Relaxed structures: P6/mmm LaZn5(11-21) on Cmcm TaB(010)

2 cells of LaZn5(11-21) on 9 of TaB(010), with [1-100] along [001]; the film is strained by +0.9% and −1.5% in the plane and +0.3% along its normal. The learned potential PET-MAD placed the film on the substrate, for up to three pairs of terminations. DFT then relaxed up to 6 Å on each side of the interface, with the rest of the substrate held and the rest of the film rigid, and the same atoms of each slab alone.

The interface (54 B, 12 La, 54 Ta and 60 Zn atoms), relaxed in r2SCAN+rVV10:
180
Lattice="9.4509 0 0 0 9.8186 0 0 0 38.4" pbc="T T F"
Ta 0.785 -0.001 6.72
Ta 3.935 -0.001 6.72
Ta 7.086 -0.001 6.72
Ta 0.785 3.272 6.72
Ta 3.935 3.272 6.72
Ta 7.086 3.272 6.72
Ta 0.785 6.545 6.72
Ta 3.935 6.545 6.72
Ta 7.086 6.545 6.72
B 2.361 1.633 7.477
B 5.511 1.633 7.477
B 8.662 1.633 7.477
B 2.361 4.906 7.477
B 5.511 4.906 7.477
B 8.662 4.906 7.477
B 2.361 8.179 7.477
B 5.511 8.179 7.477
B 8.662 8.179 7.477
B 0.786 1.635 8.454
B 3.937 1.635 8.454
B 7.087 1.635 8.454
B 0.786 4.908 8.454
B 3.937 4.908 8.454
B 7.087 4.908 8.454
B 0.786 8.181 8.454
B 3.937 8.181 8.454
B 7.087 8.181 8.454
Ta 2.364 3.271 9.214
Ta 5.514 3.271 9.214
Ta 8.664 3.271 9.214
Ta 2.364 6.544 9.214
Ta 5.514 6.544 9.214
Ta 8.664 6.544 9.214
Ta 2.364 9.816 9.214
Ta 5.514 9.816 9.214
Ta 8.664 9.816 9.214
Ta 0.788 1.637 11.02
Ta 3.938 1.637 11.02
Ta 7.089 1.637 11.02
Ta 0.788 4.91 11.02
Ta 3.938 4.91 11.02
Ta 7.089 4.91 11.02
Ta 0.788 8.183 11.02
Ta 3.938 8.183 11.02
Ta 7.089 8.183 11.02
B 2.363 0 11.748
B 5.513 0 11.748
B 8.663 0 11.748
B 2.363 3.273 11.748
B 5.513 3.273 11.748
B 8.663 3.273 11.748
B 2.363 6.546 11.748
B 5.513 6.546 11.748
B 8.663 6.546 11.748
B 0.788 0 12.793
B 3.938 0 12.793
B 7.088 0 12.793
B 0.788 3.273 12.793
B 3.938 3.273 12.793
B 7.088 3.273 12.793
B 0.788 6.546 12.793
B 3.938 6.546 12.793
B 7.088 6.546 12.793
Ta 2.36 1.634 13.524
Ta 5.513 1.633 13.513
Ta 8.666 1.634 13.523
Ta 2.361 4.911 13.521
Ta 5.513 4.912 13.508
Ta 8.666 4.911 13.521
Ta 2.365 8.183 13.522
Ta 5.513 8.182 13.512
Ta 8.662 8.183 13.522
Ta 3.936 3.271 15.328
Ta 7.089 3.271 15.327
Ta 0.787 3.268 15.376
Ta 0.787 6.554 15.35
Ta 3.954 6.556 15.351
Ta 7.07 6.556 15.351
Ta 0.787 9.813 15.364
Ta 3.955 9.812 15.362
Ta 7.07 9.812 15.362
B 2.372 1.632 16.123
B 5.512 1.627 16.104
B 8.653 1.632 16.122
B 2.369 4.913 16.105
B 5.512 4.921 16.09
B 8.657 4.913 16.105
B 2.367 8.18 16.099
B 8.658 8.181 16.097
B 5.512 8.181 16.205
B 3.939 4.913 17.047
B 7.085 4.914 17.045
B 0.786 1.641 17.128
B 3.943 1.634 17.066
B 7.082 1.633 17.065
B 0.787 4.912 17.101
B 0.787 8.178 17.142
B 3.974 8.18 17.116
B 7.049 8.18 17.115
Ta 5.513 3.282 17.776
Ta 2.405 6.572 17.846
Ta 8.618 6.574 17.843
Ta 2.452 3.284 17.898
Ta 8.573 3.283 17.896
Ta 2.401 9.781 17.855
Ta 8.622 9.78 17.853
Ta 5.512 0.125 18.049
Ta 5.512 6.412 18.014
Zn 0.781 1.478 19.433
Zn 0.781 5.045 19.378
Zn 3.94 8.156 19.605
Zn 7.079 8.156 19.607
Zn 3.159 0.758 20.315
Zn 7.84 0.763 20.305
Zn 3.241 5.66 20.27
Zn 7.749 5.651 20.254
La 5.495 3.274 20.439
La 0.781 8.119 20.387
Zn 2.355 3.227 20.548
Zn 8.643 3.225 20.548
Zn 5.502 0.006 21.167
Zn 0.773 4.864 21.888
La 5.501 6.693 22.418
Zn 3.16 9.084 22.548
Zn 7.841 9.084 22.544
Zn 3.919 1.718 22.596
Zn 7.081 1.717 22.593
Zn 3.212 4.262 22.653
Zn 7.785 4.264 22.651
Zn 2.408 6.672 22.669
Zn 8.592 6.674 22.663
La 0.775 1.705 22.754
Zn 5.499 3.457 23.743
Zn 0.772 8.382 23.781
Zn 2.352 0.322 24.917
La 5.498 0.321 24.914
Zn 8.645 0.325 24.917
Zn 3.134 2.78 24.915
Zn 7.862 2.778 24.916
La 0.772 5.23 24.914
Zn 3.92 5.234 24.917
Zn 7.077 5.231 24.917
Zn 3.136 7.687 24.916
Zn 7.859 7.689 24.915
Zn 0.772 2.053 26.055
Zn 5.498 6.962 26.055
Zn 3.13 1.345 27.159
Zn 7.86 1.345 27.159
Zn 2.36 3.789 27.174
La 5.496 3.829 27.152
Zn 8.629 3.791 27.17
Zn 3.134 6.254 27.159
Zn 7.855 6.254 27.159
La 0.771 8.739 27.152
Zn 3.904 8.7 27.17
Zn 7.086 8.698 27.174
Zn 5.494 0.61 28.287
Zn 0.768 5.52 28.287
La 0.77 2.342 29.439
Zn 3.954 2.377 29.388
Zn 7.031 2.377 29.389
Zn 3.098 4.85 29.427
Zn 7.89 4.849 29.426
Zn 2.306 7.286 29.389
La 5.495 7.251 29.439
Zn 8.679 7.287 29.388
Zn 3.164 9.759 29.426
Zn 7.824 9.759 29.427
Zn 5.492 4.09 30.654
Zn 0.767 8.999 30.654
Zn 3.066 3.408 31.616
Zn 7.909 3.403 31.62
Zn 3.184 8.312 31.62
Zn 7.792 8.317 31.616
La 5.493 0.888 31.669
La 0.768 5.797 31.669
Zn 2.271 0.956 31.783
Zn 8.711 0.958 31.775
Zn 3.985 5.868 31.775
Zn 6.996 5.865 31.783

The strained slab of P6/mmm LaZn5(11-21) alone (12 La and 60 Zn atoms), relaxed in r2SCAN+rVV10:
72
Lattice="9.4509 0 0 0 9.8186 0 0 0 25.6" pbc="T T F"
Zn 0.762 1.334 6.732
Zn 5.488 6.244 6.732
La 5.488 3.121 7.382
Zn 2.309 3.254 7.369
Zn 8.667 3.253 7.37
La 0.763 8.031 7.382
Zn 3.942 8.163 7.37
Zn 7.034 8.163 7.369
Zn 3.057 0.699 7.46
Zn 7.919 0.699 7.459
Zn 3.193 5.609 7.459
Zn 7.783 5.609 7.46
Zn 5.489 0.068 8.465
Zn 0.763 4.977 8.465
Zn 3.899 1.772 9.685
Zn 7.079 1.772 9.685
Zn 3.204 4.235 9.696
Zn 7.774 4.235 9.697
Zn 2.354 6.681 9.685
Zn 8.625 6.681 9.685
Zn 3.049 9.145 9.697
Zn 7.929 9.145 9.696
La 0.764 1.83 9.786
La 5.49 6.739 9.786
Zn 5.489 3.479 10.832
Zn 0.763 8.389 10.832
Zn 2.343 0.333 11.984
La 5.489 0.332 11.981
Zn 8.637 0.336 11.983
Zn 3.125 2.791 11.982
Zn 7.853 2.789 11.983
La 0.764 5.241 11.981
Zn 3.911 5.246 11.983
Zn 7.068 5.243 11.984
Zn 3.127 7.699 11.983
Zn 7.851 7.7 11.982
Zn 0.764 2.064 13.121
Zn 5.489 6.973 13.121
Zn 3.121 1.356 14.226
Zn 7.851 1.356 14.226
Zn 2.352 3.8 14.241
La 5.487 3.841 14.218
Zn 8.621 3.802 14.237
Zn 3.126 6.266 14.226
Zn 7.847 6.265 14.226
La 0.762 8.75 14.218
Zn 3.895 8.711 14.237
Zn 7.077 8.709 14.241
Zn 5.485 0.622 15.354
Zn 0.76 5.531 15.354
La 0.761 2.353 16.505
Zn 3.945 2.389 16.455
Zn 7.023 2.388 16.456
Zn 3.09 4.861 16.494
Zn 7.881 4.861 16.493
Zn 2.297 7.298 16.456
La 5.486 7.262 16.505
Zn 8.67 7.298 16.455
Zn 3.155 9.77 16.493
Zn 7.815 9.77 16.494
Zn 5.484 4.101 17.721
Zn 0.758 9.011 17.721
La 5.485 0.899 18.736
Zn 3.058 3.419 18.683
Zn 7.9 3.414 18.687
La 0.759 5.808 18.736
Zn 3.175 8.324 18.687
Zn 7.783 8.329 18.683
Zn 2.262 0.967 18.85
Zn 8.702 0.97 18.842
Zn 3.977 5.879 18.842
Zn 6.987 5.876 18.85

The interface (54 B, 12 La, 54 Ta and 60 Zn atoms), relaxed in r2SCAN+rVV10:
180
Lattice="9.4509 0 0 0 9.8186 0 0 0 40.32" pbc="T T F"
Ta 0.785 -0.001 7.457
Ta 3.935 -0.001 7.457
Ta 7.086 -0.001 7.457
Ta 0.785 3.272 7.457
Ta 3.935 3.272 7.457
Ta 7.086 3.272 7.457
Ta 0.785 6.545 7.457
Ta 3.935 6.545 7.457
Ta 7.086 6.545 7.457
B 2.361 1.633 8.214
B 5.511 1.633 8.214
B 8.662 1.633 8.214
B 2.361 4.906 8.214
B 5.511 4.906 8.214
B 8.662 4.906 8.214
B 2.361 8.179 8.214
B 5.511 8.179 8.214
B 8.662 8.179 8.214
B 0.786 1.635 9.192
B 3.937 1.635 9.192
B 7.087 1.635 9.192
B 0.786 4.908 9.192
B 3.937 4.908 9.192
B 7.087 4.908 9.192
B 0.786 8.181 9.192
B 3.937 8.181 9.192
B 7.087 8.181 9.192
Ta 2.364 3.271 9.951
Ta 5.514 3.271 9.951
Ta 8.664 3.271 9.951
Ta 2.364 6.544 9.951
Ta 5.514 6.544 9.951
Ta 8.664 6.544 9.951
Ta 2.364 9.816 9.951
Ta 5.514 9.816 9.951
Ta 8.664 9.816 9.951
Ta 0.788 1.637 11.757
Ta 3.938 1.637 11.757
Ta 7.089 1.637 11.757
Ta 0.788 4.91 11.757
Ta 3.938 4.91 11.757
Ta 7.089 4.91 11.757
Ta 0.788 8.183 11.757
Ta 3.938 8.183 11.757
Ta 7.089 8.183 11.757
B 2.363 0 12.486
B 5.513 0 12.486
B 8.663 0 12.486
B 2.363 3.273 12.486
B 5.513 3.273 12.486
B 8.663 3.273 12.486
B 2.363 6.546 12.486
B 5.513 6.546 12.486
B 8.663 6.546 12.486
B 0.788 0 13.531
B 3.938 0 13.531
B 7.088 0 13.531
B 0.788 3.273 13.531
B 3.938 3.273 13.531
B 7.088 3.273 13.531
B 0.788 6.546 13.531
B 3.938 6.546 13.531
B 7.088 6.546 13.531
Ta 5.515 4.906 14.25
Ta 5.514 8.185 14.247
Ta 2.363 1.636 14.26
Ta 5.515 1.636 14.251
Ta 8.66 1.636 14.259
Ta 2.361 4.907 14.259
Ta 8.664 4.908 14.261
Ta 2.361 8.185 14.257
Ta 8.665 8.183 14.256
Ta 3.954 0.005 16.086
Ta 7.077 0.002 16.092
Ta 0.782 3.269 16.093
Ta 3.955 3.264 16.093
Ta 7.077 3.269 16.102
Ta 0.784 6.545 16.115
Ta 3.939 6.547 16.065
Ta 7.092 6.548 16.074
Ta 0.782 9.817 16.087
B 2.363 1.627 16.823
B 2.371 4.909 16.846
B 5.514 4.899 16.834
B 2.368 8.185 16.841
B 5.513 8.198 16.833
B 5.518 1.632 16.936
B 8.659 1.628 16.855
B 8.655 4.92 16.87
B 8.656 8.176 16.856
B 3.974 1.628 17.846
B 0.792 4.912 17.84
B 3.94 4.905 17.795
B 7.085 4.911 17.811
B 0.79 8.18 17.829
B 3.935 8.191 17.787
B 7.091 8.187 17.794
B 0.782 1.633 17.883
B 7.063 1.629 17.855
Ta 5.515 6.552 18.503
Ta 2.379 0.021 18.578
Ta 2.393 3.233 18.559
Ta 8.634 3.257 18.597
Ta 2.422 6.561 18.633
Ta 8.647 9.811 18.615
Ta 8.593 6.57 18.672
Ta 5.514 9.71 18.735
Ta 5.517 3.384 18.767
Zn 0.809 4.825 20.104
Zn 0.808 8.26 20.239
Zn 3.928 1.631 20.324
Zn 7.121 1.63 20.338
Zn 3.275 4.111 20.9
Zn 3.355 8.924 20.903
La 0.805 1.632 21.042
Zn 7.88 4.153 20.979
Zn 7.853 8.902 20.986
La 5.651 6.566 21.107
Zn 2.562 6.529 21.232
Zn 5.544 3.325 21.848
La 5.541 0.206 22.994
Zn 3.2 2.611 23.119
Zn 7.854 2.593 23.125
Zn 8.687 0.134 23.241
Zn 2.378 0.172 23.215
La 0.698 5.146 23.212
Zn 3.868 5.09 23.199
Zn 7.125 5.063 23.235
Zn 7.806 7.571 23.165
Zn 3.268 7.654 23.251
Zn 0.8 1.95 24.329
Zn 5.517 6.797 24.392
Zn 3.175 1.264 25.448
Zn 2.395 3.709 25.403
Zn 8.622 3.687 25.439
Zn 7.894 6.178 25.441
Zn 3.965 8.65 25.446
Zn 7.098 8.634 25.427
Zn 7.887 1.24 25.452
La 5.511 3.699 25.473
Zn 3.157 6.168 25.458
La 0.806 8.62 25.513
Zn 5.529 0.543 26.581
Zn 0.804 5.452 26.581
La 0.804 2.272 27.718
Zn 3.951 2.277 27.721
Zn 7.108 2.274 27.721
Zn 3.167 4.73 27.72
Zn 7.891 4.731 27.719
Zn 2.383 7.183 27.721
La 5.529 7.182 27.718
Zn 8.677 7.186 27.721
Zn 3.165 9.64 27.719
Zn 7.893 9.639 27.72
Zn 5.528 4.012 28.856
Zn 0.803 8.922 28.856
La 5.529 0.789 29.893
La 0.803 5.699 29.893
Zn 2.371 0.84 29.99
Zn 8.683 0.842 29.987
Zn 3.198 3.303 29.973
Zn 7.855 3.302 29.972
Zn 7.096 5.749 29.99
Zn 3.958 5.751 29.987
Zn 3.13 8.211 29.972
Zn 7.923 8.213 29.973
Zn 0.799 2.563 31.168
Zn 5.525 7.473 31.168
Zn 3.207 1.899 32.233
Zn 7.824 1.902 32.225
Zn 3.098 6.812 32.225
Zn 7.932 6.808 32.233
Zn 2.373 4.268 32.303
La 5.524 4.316 32.277
Zn 8.671 4.269 32.297
La 0.799 9.226 32.277
Zn 3.946 9.178 32.297
Zn 7.099 9.178 32.303
Zn 5.518 1.259 32.95
Zn 0.792 6.168 32.95

The strained slab of P6/mmm LaZn5(11-21) alone (12 La and 60 Zn atoms), relaxed in r2SCAN+rVV10:
72
Lattice="9.4509 0 0 0 9.8186 0 0 0 25.6" pbc="T T F"
Zn 4.031 1.661 6.704
Zn 7.005 1.661 6.703
Zn 2.279 6.571 6.703
Zn 8.756 6.571 6.704
La 0.792 1.674 6.848
La 5.518 6.583 6.848
Zn 3.156 4.113 6.87
Zn 7.879 4.113 6.869
Zn 3.154 9.023 6.869
Zn 7.881 9.023 6.87
Zn 5.518 3.414 7.863
Zn 0.793 8.323 7.863
Zn 2.347 0.211 9.109
La 5.518 0.215 9.061
Zn 8.69 0.211 9.11
Zn 3.112 2.656 9.067
Zn 7.925 2.657 9.067
La 0.793 5.124 9.061
Zn 3.964 5.12 9.11
Zn 7.072 5.12 9.109
Zn 3.2 7.566 9.067
Zn 7.837 7.566 9.067
Zn 0.793 1.957 10.213
Zn 5.518 6.867 10.213
Zn 3.175 1.225 11.347
Zn 7.861 1.225 11.347
Zn 3.136 6.134 11.347
Zn 7.901 6.134 11.347
La 5.519 3.644 11.352
Zn 2.39 3.682 11.352
Zn 8.647 3.682 11.352
La 0.793 8.553 11.352
Zn 3.921 8.592 11.352
Zn 7.115 8.591 11.352
Zn 5.518 0.514 12.481
Zn 0.793 5.423 12.481
La 0.793 2.243 13.617
Zn 3.941 2.248 13.62
Zn 7.098 2.245 13.621
Zn 3.156 4.701 13.619
Zn 7.88 4.702 13.619
Zn 2.372 7.154 13.621
La 5.518 7.153 13.617
Zn 8.666 7.157 13.62
Zn 3.154 9.611 13.619
Zn 7.882 9.61 13.619
Zn 5.518 3.983 14.756
Zn 0.792 8.893 14.756
La 5.518 0.76 15.792
La 0.792 5.67 15.792
Zn 2.36 0.811 15.89
Zn 8.672 0.813 15.887
Zn 3.187 3.274 15.873
Zn 7.844 3.273 15.872
Zn 3.947 5.722 15.887
Zn 7.085 5.72 15.89
Zn 3.119 8.182 15.872
Zn 7.912 8.184 15.873
Zn 0.788 2.534 17.068
Zn 5.514 7.444 17.068
Zn 3.196 1.87 18.132
Zn 7.813 1.873 18.125
Zn 3.087 6.783 18.125
Zn 7.922 6.779 18.132
Zn 2.363 4.239 18.202
Zn 8.66 4.24 18.196
La 5.513 4.287 18.176
Zn 3.935 9.149 18.196
Zn 7.088 9.149 18.202
La 0.788 9.197 18.176
Zn 5.507 1.23 18.85
Zn 0.781 6.139 18.85

The interface (54 B, 12 La, 54 Ta and 60 Zn atoms), relaxed in r2SCAN+rVV10:
180
Lattice="9.4509 0 0 0 9.8186 0 0 0 38.4" pbc="T T F"
B 0.791 -0.001 6.503
B 3.941 -0.001 6.503
B 7.091 -0.001 6.503
B 0.791 3.272 6.503
B 3.941 3.272 6.503
B 7.091 3.272 6.503
B 0.791 6.545 6.503
B 3.941 6.545 6.503
B 7.091 6.545 6.503
Ta 2.366 1.635 6.879
Ta 5.516 1.635 6.879
Ta 8.666 1.635 6.879
Ta 2.366 4.908 6.879
Ta 5.516 4.908 6.879
Ta 8.666 4.908 6.879
Ta 2.366 8.181 6.879
Ta 5.516 8.181 6.879
Ta 8.666 8.181 6.879
Ta 0.788 3.272 8.783
Ta 3.939 3.272 8.783
Ta 7.089 3.272 8.783
Ta 0.788 6.545 8.783
Ta 3.939 6.545 8.783
Ta 7.089 6.545 8.783
Ta 0.788 9.817 8.783
Ta 3.939 9.817 8.783
Ta 7.089 9.817 8.783
B 2.363 1.635 9.461
B 5.513 1.635 9.461
B 8.663 1.635 9.461
B 2.363 4.908 9.461
B 5.513 4.908 9.461
B 8.663 4.908 9.461
B 2.363 8.181 9.461
B 5.513 8.181 9.461
B 8.663 8.181 9.461
B 0.787 1.636 10.544
B 3.938 1.636 10.544
B 7.088 1.636 10.544
B 0.787 4.909 10.544
B 3.938 4.909 10.544
B 7.088 4.909 10.544
B 0.787 8.182 10.544
B 3.938 8.182 10.544
B 7.088 8.182 10.544
Ta 2.363 0 11.263
Ta 5.513 0 11.263
Ta 8.663 0 11.263
Ta 2.363 3.273 11.263
Ta 5.513 3.273 11.263
Ta 8.663 3.273 11.263
Ta 2.363 6.546 11.263
Ta 5.513 6.546 11.263
Ta 8.663 6.546 11.263
Ta 0.788 1.635 13.064
Ta 3.933 1.638 13.056
Ta 7.093 1.638 13.056
Ta 0.788 4.91 13.066
Ta 3.937 4.914 13.061
Ta 7.089 4.914 13.061
Ta 0.788 8.189 13.063
Ta 3.935 8.179 13.063
Ta 7.091 8.179 13.063
B 2.36 0.004 13.799
B 8.666 0.004 13.799
B 2.364 3.269 13.799
B 5.513 3.293 13.777
B 8.662 3.269 13.799
B 5.513 6.544 13.796
B 2.362 6.552 13.792
B 8.664 6.552 13.792
B 5.513 9.806 13.777
B 0.788 0.002 14.895
B 3.935 0 14.884
B 7.091 0 14.884
B 0.788 3.271 14.886
B 3.933 3.278 14.88
B 7.094 3.278 14.88
B 3.935 6.545 14.893
B 7.091 6.545 14.893
B 0.788 6.56 14.864
Ta 5.513 1.645 15.499
Ta 2.358 1.636 15.601
Ta 8.669 1.636 15.601
Ta 2.356 4.91 15.582
Ta 5.513 4.909 15.605
Ta 8.67 4.91 15.582
Ta 2.369 8.192 15.6
Ta 5.513 8.182 15.583
Ta 8.657 8.192 15.6
Ta 0.788 6.555 17.326
Ta 3.982 0.024 17.42
Ta 7.045 0.024 17.42
Ta 0.788 3.268 17.421
Ta 3.933 3.282 17.433
Ta 7.094 3.282 17.433
Ta 0.788 0.002 17.492
Ta 3.935 6.528 17.452
Ta 7.092 6.528 17.452
B 5.513 1.652 17.735
B 2.398 1.625 18.019
B 8.629 1.625 18.019
B 2.318 4.929 17.956
B 8.709 4.929 17.956
B 2.375 8.19 17.996
B 5.513 8.176 17.988
B 8.652 8.19 17.996
B 5.513 4.867 18.125
Zn 3.716 5.02 19.723
Zn 7.311 5.02 19.723
Zn 4.056 7.997 19.692
Zn 6.971 7.998 19.692
Zn 2.337 0.124 19.752
Zn 8.689 0.124 19.752
Zn 2.251 2.911 19.756
Zn 8.776 2.909 19.756
La 0.788 7.19 20.074
La 5.513 2.244 20.159
Zn 0.788 4.181 21.427
Zn 5.513 9.162 21.442
Zn 3.247 3.606 22.044
Zn 7.78 3.607 22.043
La 5.514 6.157 22.043
Zn 3.075 8.508 22.063
Zn 7.952 8.508 22.063
La 0.788 1.239 22.211
Zn 3.803 1.093 22.314
Zn 7.224 1.093 22.314
Zn 2.474 5.973 22.283
Zn 8.554 5.973 22.284
Zn 0.788 7.799 23.273
Zn 5.514 2.905 23.36
Zn 3.957 4.694 24.388
Zn 7.071 4.694 24.388
Zn 2.376 9.577 24.413
Zn 8.652 9.577 24.413
Zn 3.141 2.243 24.486
Zn 7.887 2.243 24.487
La 0.789 4.676 24.52
Zn 3.168 7.138 24.452
Zn 7.86 7.138 24.452
La 5.514 9.584 24.496
Zn 0.788 1.503 25.577
Zn 5.514 6.413 25.577
Zn 3.152 0.781 26.715
Zn 7.875 0.782 26.715
Zn 2.368 3.234 26.717
La 5.514 3.233 26.714
Zn 8.661 3.237 26.716
Zn 3.15 5.692 26.715
Zn 7.877 5.69 26.715
La 0.788 8.142 26.714
Zn 3.936 8.146 26.716
Zn 7.093 8.143 26.717
Zn 5.513 0.064 27.852
Zn 0.788 4.973 27.852
La 0.788 1.75 28.889
La 5.513 6.659 28.889
Zn 3.942 1.802 28.983
Zn 7.081 1.8 28.986
Zn 3.114 4.263 28.968
Zn 7.908 4.264 28.969
Zn 2.356 6.71 28.986
Zn 8.668 6.712 28.983
Zn 3.182 9.173 28.969
Zn 7.84 9.172 28.968
Zn 5.509 3.524 30.164
Zn 0.784 8.433 30.164
Zn 3.083 2.863 31.221
Zn 7.917 2.859 31.229
Zn 3.192 7.769 31.229
Zn 7.808 7.772 31.221
Zn 2.358 0.32 31.298
Zn 8.656 0.32 31.292
La 5.509 0.367 31.272
Zn 3.93 5.229 31.292
Zn 7.083 5.229 31.298
La 0.783 5.277 31.272
Zn 0.777 2.219 31.946
Zn 5.502 7.128 31.946
